Relaxed structures from a DFT study of interstitial O at the P core of the Lomer edge dislocation in GaP (F-43m)

They can include metastable forms and reference structures, such as a clean host or a free molecule. Learned potentials proposed many of the starting structures, and made any amorphous part.

The defect in the dipole's cell (Ga280OP280), relaxed in r2SCAN:
561
Lattice="19.1433 -19.3605 -1.9294 19.1434 19.3605 1.9258 0 0 15.4207" pbc="T T T"
Ga 19.177 -17.283 -0.008
P 21.2 -15.896 -0.002
P 17.392 -15.83 0.001
Ga 23.521 -11.77 0.015
Ga 19.696 -11.701 0.03
Ga 15.905 -11.645 0.005
Ga 12.18 -11.542 -0.021
P 25.515 -10.443 0.007
P 10.238 -10.281 -0.011
P 17.825 -10.314 0.003
P 21.629 -10.339 0.013
P 14.076 -10.244 0.001
Ga 8.293 -6.421 -0.001
Ga 12.111 -6.406 -0.004
Ga 15.866 -6.295 -0.002
Ga 19.591 -6.204 -0.001
Ga 23.456 -6.19 -0.001
Ga 27.362 -6.157 0.014
Ga 31.284 -6.195 0.023
P 10.197 -5.155 -0.003
P 6.454 -5.025 -0.003
P 13.946 -5.014 -0.003
P 33.297 -4.868 0.05
P 17.654 -4.828 -0.002
P 21.47 -4.816 -0.002
P 25.36 -4.769 -0.001
P 29.317 -4.721 0.028
Ga 8.988 -1.187 -0.001
Ga 11.41 -1.186 -0.002
Ga 5.313 -0.788 -0.001
Ga 15.091 -0.787 -0.001
Ga 1.446 -0.688 -0.006
Ga 18.954 -0.711 -0.002
Ga 22.845 -0.669 -0.003
Ga 35.832 -0.694 -0.025
Ga 26.8 -0.582 -0.004
Ga 31.9 -0.616 -0.035
P 18.79 -18.632 1.926
Ga 17.606 -14.481 1.926
Ga 21.409 -14.531 1.925
P 23.42 -13.186 1.925
P 19.566 -13.104 1.926
P 15.85 -12.978 1.927
Ga 10.227 -8.991 1.926
Ga 14.06 -8.951 1.926
Ga 17.82 -8.971 1.926
Ga 25.496 -9.017 1.932
Ga 21.622 -8.947 1.926
P 8.29 -7.721 1.925
P 12.135 -7.693 1.926
P 15.94 -7.608 1.926
P 19.692 -7.57 1.926
P 23.554 -7.584 1.927
P 27.423 -7.581 1.937
Ga 10.202 -3.878 1.927
Ga 6.574 -3.717 1.927
Ga 13.834 -3.708 1.926
Ga 17.466 -3.473 1.926
Ga 21.293 -3.443 1.925
Ga 25.235 -3.37 1.924
Ga 33.475 -3.402 1.926
Ga 29.355 -3.246 1.924
P 8.445 -2.426 1.927
P 11.957 -2.424 1.926
P 4.913 -2.128 1.926
P 15.496 -2.124 1.926
P 19.29 -2.06 1.926
P 23.157 -2.03 1.926
P 35.558 -2.043 1.922
P 27.169 -1.933 1.925
P 31.567 -1.941 1.924
Ga 7.859 1.83 1.926
Ga 12.562 1.827 1.926
Ga 3.889 2.022 1.927
Ga 16.542 2.009 1.926
Ga 20.408 2.056 1.926
Ga 24.199 2.114 1.926
Ga 34.561 2.117 1.898
Ga 27.731 2.563 1.921
Ga 31.035 2.561 1.924
P 10.212 2.975 1.926
P 5.994 3.333 1.927
P 14.436 3.321 1.926
P 18.391 3.433 1.926
P 22.216 3.486 1.926
P 25.787 3.762 1.924
P 32.976 3.762 1.915
P 29.383 4.108 1.921
Ga 8.277 7.408 1.931
Ga 12.154 7.396 1.929
Ga 16.079 7.539 1.927
Ga 19.92 7.578 1.925
Ga 23.669 7.683 1.925
Ga 27.438 7.836 1.916
P 10.214 8.861 1.931
P 14.075 8.879 1.929
P 17.979 8.957 1.926
P 21.753 9.017 1.925
P 25.503 9.088 1.921
Ga 16.097 13.115 1.935
Ga 19.952 13.14 1.921
Ga 23.674 13.061 1.918
P 18.064 14.525 1.922
P 21.878 14.536 1.914
Ga 23.517 -11.774 3.836
Ga 19.695 -11.701 3.822
Ga 15.904 -11.645 3.848
P 25.511 -10.452 3.846
P 17.824 -10.314 3.849
P 21.628 -10.34 3.838
P 23.618 11.737 3.847
Ga 22.083 15.886 3.849
P 20.263 17.308 3.846
Ga 19.177 -17.283 3.86
P 21.2 -15.896 3.852
P 17.392 -15.83 3.851
Ga 12.179 -11.541 3.874
P 10.237 -10.279 3.864
P 14.075 -10.243 3.852
Ga 8.301 -6.424 3.852
Ga 12.116 -6.407 3.856
Ga 15.87 -6.296 3.854
Ga 19.596 -6.203 3.853
Ga 23.464 -6.188 3.854
Ga 31.325 -6.154 3.853
Ga 27.387 -6.134 3.853
P 10.203 -5.156 3.855
P 6.463 -5.03 3.853
P 13.951 -5.015 3.855
P 17.658 -4.828 3.854
P 21.477 -4.816 3.853
P 25.372 -4.763 3.854
P 33.351 -4.797 3.853
P 29.362 -4.672 3.853
Ga 8.993 -1.187 3.854
Ga 11.415 -1.187 3.855
Ga 5.32 -0.788 3.855
Ga 15.093 -0.788 3.854
Ga 1.463 -0.706 3.855
Ga 18.956 -0.711 3.854
Ga 22.847 -0.669 3.853
Ga 35.878 -0.676 3.852
Ga 26.804 -0.58 3.853
Ga 31.946 -0.587 3.853
P 7.421 0.515 3.854
P 12.991 0.512 3.854
P 3.517 0.672 3.855
P 16.904 0.664 3.853
P 20.785 0.711 3.853
P 24.678 0.781 3.854
P 34.071 0.792 3.852
P 28.259 1.286 3.853
P 30.5 1.283 3.853
Ga 10.213 4.438 3.854
Ga 6.155 4.716 3.854
Ga 14.277 4.701 3.854
Ga 18.181 4.798 3.854
Ga 21.998 4.846 3.853
Ga 25.684 5.084 3.853
Ga 33.073 5.085 3.853
Ga 29.376 5.354 3.853
P 12.176 5.95 3.854
P 8.253 5.958 3.853
P 16.168 6.143 3.854
P 20.035 6.211 3.853
P 23.744 6.359 3.854
P 27.443 6.563 3.854
P 31.31 6.559 3.853
Ga 10.204 10.294 3.864
Ga 14.08 10.305 3.859
Ga 17.974 10.343 3.856
Ga 21.744 10.361 3.851
Ga 25.5 10.386 3.85
P 12.134 11.747 3.873
P 16.035 11.716 3.862
P 19.873 11.766 3.851
Ga 18.27 15.9 3.851
Ga 21.466 -14.472 5.732
Ga 17.675 -14.36 5.688
P 19.626 -13.042 5.742
P 18.789 -18.599 5.817
P 23.46 -13.154 5.763
P 15.844 -12.968 5.773
Ga 10.22 -8.974 5.786
Ga 14.071 -8.956 5.783
Ga 17.829 -8.976 5.777
Ga 21.616 -8.965 5.772
Ga 25.491 -9.025 5.77
P 8.283 -7.71 5.785
P 12.142 -7.697 5.784
P 15.948 -7.611 5.781
P 19.697 -7.573 5.778
P 23.547 -7.594 5.776
P 27.419 -7.585 5.767
Ga 10.202 -3.877 5.783
Ga 6.574 -3.718 5.781
Ga 13.834 -3.708 5.783
Ga 17.467 -3.474 5.781
Ga 21.292 -3.444 5.781
Ga 25.235 -3.37 5.782
Ga 33.475 -3.402 5.779
Ga 29.355 -3.246 5.782
P 8.445 -2.425 5.782
P 11.958 -2.424 5.784
P 4.914 -2.128 5.783
P 15.496 -2.124 5.782
P 19.29 -2.06 5.781
P 23.156 -2.03 5.781
P 35.557 -2.043 5.783
P 27.168 -1.933 5.781
P 31.567 -1.941 5.782
Ga 7.858 1.829 5.783
Ga 12.562 1.827 5.782
Ga 3.888 2.022 5.783
Ga 16.543 2.009 5.781
Ga 20.408 2.056 5.781
Ga 24.199 2.114 5.781
Ga 34.56 2.116 5.807
Ga 27.731 2.563 5.785
Ga 31.035 2.561 5.782
P 10.211 2.974 5.782
P 5.994 3.333 5.782
P 14.437 3.32 5.782
P 18.391 3.433 5.781
P 22.216 3.486 5.781
P 25.787 3.762 5.782
P 32.976 3.762 5.79
P 29.383 4.108 5.785
Ga 8.274 7.4 5.779
Ga 12.156 7.39 5.782
Ga 16.083 7.535 5.782
Ga 19.924 7.577 5.782
Ga 23.669 7.686 5.781
Ga 27.436 7.84 5.789
P 10.211 8.848 5.781
P 14.078 8.873 5.782
P 17.983 8.953 5.782
P 21.754 9.021 5.781
P 25.501 9.093 5.785
Ga 16.116 13.13 5.782
Ga 19.969 13.133 5.781
Ga 23.687 13.051 5.78
P 18.091 14.525 5.781
P 21.898 14.525 5.781
Ga 19.332 -17.067 7.596
P 17.545 -15.63 7.616
P 21.323 -15.794 7.671
Ga 23.524 -11.771 7.7
Ga 15.928 -11.651 7.706
Ga 19.701 -11.709 7.693
Ga 12.178 -11.527 7.714
P 25.517 -10.444 7.703
P 10.236 -10.271 7.712
P 14.09 -10.25 7.709
P 17.837 -10.313 7.705
P 21.632 -10.344 7.702
Ga 8.292 -6.415 7.712
Ga 12.115 -6.406 7.711
Ga 15.869 -6.298 7.71
Ga 19.593 -6.207 7.707
Ga 23.453 -6.197 7.705
Ga 27.36 -6.16 7.69
Ga 31.283 -6.196 7.682
P 10.2 -5.155 7.711
P 6.452 -5.021 7.713
P 13.95 -5.015 7.711
P 33.296 -4.868 7.655
P 17.656 -4.83 7.709
P 21.471 -4.819 7.708
P 25.357 -4.773 7.705
P 29.315 -4.724 7.677
Ga 8.988 -1.187 7.709
Ga 11.411 -1.186 7.711
Ga 5.313 -0.788 7.711
Ga 15.092 -0.787 7.709
Ga 1.446 -0.688 7.716
Ga 18.954 -0.711 7.709
Ga 22.845 -0.669 7.709
Ga 35.831 -0.694 7.729
Ga 26.8 -0.582 7.709
Ga 31.901 -0.615 7.74
P 7.418 0.517 7.712
P 12.989 0.512 7.71
P 3.514 0.677 7.715
P 16.903 0.664 7.709
P 20.785 0.711 7.709
P 24.678 0.78 7.708
P 28.265 1.281 7.713
P 30.506 1.279 7.71
Ga 10.218 4.438 7.709
Ga 6.171 4.72 7.705
Ga 14.279 4.701 7.71
Ga 18.184 4.798 7.709
Ga 22.002 4.845 7.71
Ga 25.689 5.086 7.709
Ga 29.4 5.337 7.727
P 12.18 5.95 7.71
P 8.263 5.961 7.709
P 16.17 6.143 7.71
P 20.039 6.21 7.71
P 23.749 6.36 7.708
P 27.462 6.549 7.717
P 31.349 6.519 7.732
Ga 10.203 10.293 7.699
Ga 14.08 10.305 7.704
Ga 17.973 10.343 7.707
Ga 21.743 10.362 7.711
Ga 25.497 10.392 7.713
P 12.133 11.746 7.69
P 16.035 11.716 7.702
P 23.615 11.74 7.715
P 19.872 11.766 7.712
Ga 18.27 15.9 7.712
Ga 22.083 15.886 7.712
P 20.262 17.307 7.716
P 34.083 0.813 7.777
Ga 33.111 5.011 7.769
P 18.931 -18.189 9.637
Ga 21.47 -14.471 9.636
Ga 17.69 -14.391 9.636
P 23.467 -13.152 9.636
P 15.869 -12.972 9.637
P 19.629 -13.049 9.636
Ga 10.221 -8.973 9.638
Ga 14.073 -8.958 9.637
Ga 17.832 -8.978 9.637
Ga 21.617 -8.966 9.635
Ga 25.493 -9.021 9.634
P 8.282 -7.711 9.638
P 12.144 -7.698 9.638
P 15.95 -7.613 9.637
P 19.697 -7.574 9.636
P 23.546 -7.595 9.635
P 27.418 -7.578 9.631
Ga 10.188 -3.875 9.638
Ga 6.549 -3.707 9.641
Ga 13.826 -3.706 9.639
Ga 17.461 -3.474 9.636
Ga 33.34 -3.507 9.569
Ga 21.283 -3.446 9.636
Ga 25.213 -3.377 9.634
Ga 29.275 -3.312 9.595
P 8.428 -2.423 9.636
P 11.946 -2.423 9.641
P 35.358 -2.167 9.574
P 4.877 -2.122 9.64
P 15.489 -2.124 9.637
P 19.283 -2.06 9.637
P 31.392 -2.084 9.561
P 23.144 -2.033 9.636
P 27.139 -1.948 9.631
Ga 7.869 1.829 9.64
Ga 12.564 1.828 9.637
Ga 3.922 2.028 9.634
Ga 16.545 2.01 9.636
Ga 20.414 2.057 9.636
Ga 24.213 2.115 9.637
Ga 34.906 2.181 9.63
Ga 27.755 2.577 9.637
P 10.216 2.974 9.639
P 6.017 3.34 9.638
P 14.439 3.321 9.637
P 18.395 3.433 9.637
P 22.225 3.485 9.637
P 25.804 3.765 9.635
P 29.46 4.07 9.649
Ga 8.281 7.408 9.634
Ga 12.156 7.396 9.635
Ga 16.081 7.539 9.636
Ga 19.921 7.578 9.637
Ga 23.67 7.684 9.637
Ga 27.439 7.841 9.64
P 10.216 8.861 9.633
P 14.076 8.879 9.635
P 17.979 8.957 9.637
P 21.754 9.018 9.637
P 25.503 9.09 9.639
Ga 16.096 13.115 9.628
Ga 19.952 13.14 9.642
Ga 23.672 13.064 9.644
P 18.063 14.525 9.641
P 21.877 14.538 9.649
Ga 31.092 2.475 9.681
P 33.085 3.627 9.713
P 21.324 -15.793 11.602
Ga 23.525 -11.77 11.571
Ga 15.928 -11.651 11.568
Ga 19.701 -11.709 11.579
Ga 12.178 -11.527 11.56
P 25.517 -10.443 11.566
P 10.235 -10.271 11.563
P 14.09 -10.251 11.564
P 17.837 -10.313 11.568
P 21.631 -10.343 11.569
Ga 8.289 -6.416 11.565
Ga 12.113 -6.406 11.564
Ga 15.868 -6.298 11.564
Ga 19.592 -6.208 11.565
Ga 23.452 -6.197 11.564
Ga 27.365 -6.151 11.564
Ga 31.28 -6.178 11.563
P 10.197 -5.155 11.565
P 6.449 -5.023 11.565
P 13.948 -5.016 11.564
P 17.654 -4.83 11.564
P 21.469 -4.819 11.564
P 25.354 -4.772 11.563
P 33.284 -4.83 11.563
P 29.313 -4.7 11.563
Ga 8.968 -1.183 11.565
Ga 11.396 -1.179 11.565
Ga 34.928 -1.01 11.562
Ga 31.654 -0.888 11.562
Ga 5.257 -0.774 11.566
Ga 15.088 -0.787 11.564
Ga 1.307 -0.671 11.566
Ga 18.95 -0.71 11.564
Ga 22.838 -0.669 11.563
Ga 26.793 -0.59 11.563
O 33.303 -0.168 11.563
P 7.39 0.519 11.566
P 12.985 0.512 11.565
P 3.44 0.702 11.566
P 16.899 0.664 11.564
P 20.781 0.711 11.564
P 24.673 0.774 11.563
P 35.867 1.077 11.562
P 30.451 1.164 11.563
P 28.231 1.282 11.562
Ga 10.222 4.442 11.565
Ga 6.181 4.724 11.565
Ga 14.28 4.703 11.564
Ga 18.183 4.799 11.564
Ga 22.004 4.845 11.564
Ga 25.693 5.085 11.563
Ga 33.107 5.059 11.563
Ga 29.402 5.338 11.563
P 8.269 5.968 11.565
P 12.181 5.954 11.565
P 16.17 6.145 11.565
P 20.039 6.21 11.564
P 23.751 6.357 11.563
P 27.465 6.548 11.563
P 31.339 6.541 11.563
Ga 10.201 10.3 11.562
Ga 14.07 10.308 11.562
Ga 17.963 10.346 11.565
Ga 21.74 10.359 11.564
Ga 25.497 10.39 11.564
P 16.021 11.72 11.562
P 23.613 11.736 11.566
P 12.127 11.757 11.559
P 19.866 11.762 11.564
Ga 18.172 15.895 11.583
Ga 22.027 15.911 11.58
P 20.17 17.323 11.572
Ga 19.333 -17.067 11.677
P 17.546 -15.63 11.657
Ga 31.092 2.474 13.445
P 33.085 3.627 13.412
P 18.789 -18.599 13.456
Ga 21.468 -14.47 13.54
P 23.462 -13.151 13.51
P 15.845 -12.968 13.501
P 19.627 -13.041 13.531
Ga 10.219 -8.974 13.489
Ga 14.07 -8.956 13.49
Ga 17.828 -8.976 13.496
Ga 21.615 -8.964 13.499
Ga 25.492 -9.02 13.496
P 8.281 -7.712 13.491
P 12.141 -7.697 13.491
P 15.947 -7.612 13.493
P 19.695 -7.573 13.494
P 23.545 -7.593 13.495
P 27.418 -7.578 13.497
Ga 10.188 -3.875 13.491
Ga 6.55 -3.709 13.49
Ga 13.825 -3.706 13.49
Ga 17.46 -3.473 13.491
Ga 21.283 -3.444 13.491
Ga 25.214 -3.375 13.491
Ga 29.276 -3.311 13.53
P 8.428 -2.423 13.493
P 11.945 -2.423 13.489
P 4.878 -2.123 13.492
P 15.489 -2.124 13.491
P 19.283 -2.06 13.491
P 23.144 -2.032 13.491
P 27.141 -1.947 13.495
Ga 7.87 1.83 13.491
Ga 12.564 1.829 13.492
Ga 3.923 2.03 13.497
Ga 16.544 2.01 13.492
Ga 20.413 2.057 13.491
Ga 24.213 2.114 13.49
Ga 34.907 2.181 13.494
Ga 27.756 2.577 13.489
P 10.216 2.976 13.492
P 6.018 3.341 13.493
P 14.438 3.322 13.492
P 18.394 3.433 13.492
P 22.225 3.485 13.491
P 25.804 3.764 13.491
P 29.46 4.069 13.477
Ga 8.281 7.41 13.494
Ga 12.155 7.398 13.493
Ga 16.078 7.54 13.492
Ga 19.92 7.578 13.491
Ga 23.669 7.684 13.49
Ga 27.439 7.84 13.487
P 10.215 8.864 13.493
P 14.074 8.882 13.492
P 17.977 8.956 13.492
P 21.753 9.017 13.491
P 25.503 9.089 13.489
Ga 16.069 13.121 13.492
Ga 19.947 13.132 13.492
Ga 23.671 13.06 13.491
P 18.049 14.504 13.492
P 21.871 14.527 13.492
Ga 17.676 -14.36 13.585
Ga 33.34 -3.507 13.556
P 35.359 -2.166 13.551
P 31.393 -2.084 13.564
P 34.084 0.814 15.348
P 7.418 0.517 15.418
P 12.989 0.512 15.419
P 3.515 0.678 15.416
P 16.902 0.664 15.419
P 20.785 0.711 15.419
P 24.679 0.78 15.419
P 28.265 1.281 15.413
P 30.506 1.279 15.417
Ga 10.218 4.441 15.421
Ga 6.173 4.722 15.426
Ga 14.278 4.703 15.42
Ga 18.182 4.799 15.419
Ga 22.001 4.845 15.418
Ga 33.112 5.011 15.356
Ga 25.689 5.085 15.417
Ga 29.401 5.335 15.398
P 8.265 5.966 15.422
P 12.179 5.954 15.42
P 16.168 6.145 15.42
P 20.037 6.211 15.419
P 23.749 6.358 15.418
P 27.463 6.547 15.408
P 31.35 6.518 15.393
Ga 10.201 10.3 15.424
Ga 14.07 10.308 15.423
Ga 17.963 10.346 15.419
Ga 21.74 10.359 15.418
Ga 25.497 10.388 15.416
P 16.021 11.72 15.422
P 23.613 11.735 15.416
P 12.127 11.757 15.426
P 19.866 11.761 15.419
Ga 18.173 15.895 15.401
Ga 22.028 15.91 15.404
P 20.171 17.323 15.411
